Relaxed structures: Ir3B2

In Ir3B2, every Ir atom was replaced by Co, Ru, Rh or Pd. Each began in the structure of Ir3B2, and the atoms and the lattice relaxed within its symmetry.

Ir3B2 (Imma), relaxed in PBEsol (VASP):
{"group": "Imma", "cell": {"a": 2.818, "b": 5.707, "c": 14.447}, "sites": [["B", "4e", 0, 0.25, 0.1257], ["B", "4e", 0, 0.25, 0.5673], ["Ir", "4a", 0, 0, 0], ["Ir", "8h", 0, 0.0032, 0.6717]]}

Ru3B2 (Imma), unstable to distortion according to a learned potential, relaxed in PBEsol (VASP):
{"group": "Imma", "cell": {"a": 2.759, "b": 5.702, "c": 14.149}, "sites": [["B", "4e", 0, 0.25, 0.4357], ["B", "4e", 0, 0.25, 0.879], ["Ru", "4a", 0, 0, 0], ["Ru", "8h", 0, 0.0028, 0.3277]]}

Co3B2 (Imma), held on the lattice of Ir3B2, spin-polarized, relaxed in PBEsol (VASP):
{"group": "Imma", "cell": {"a": 2.818, "b": 5.707, "c": 14.447}, "sites": [["B", "4e", 0, 0.25, 0.4417], ["B", "4e", 0, 0.25, 0.8864], ["Co", "4a", 0, 0, 0], ["Co", "8h", 0, 0.0108, 0.6492]]}
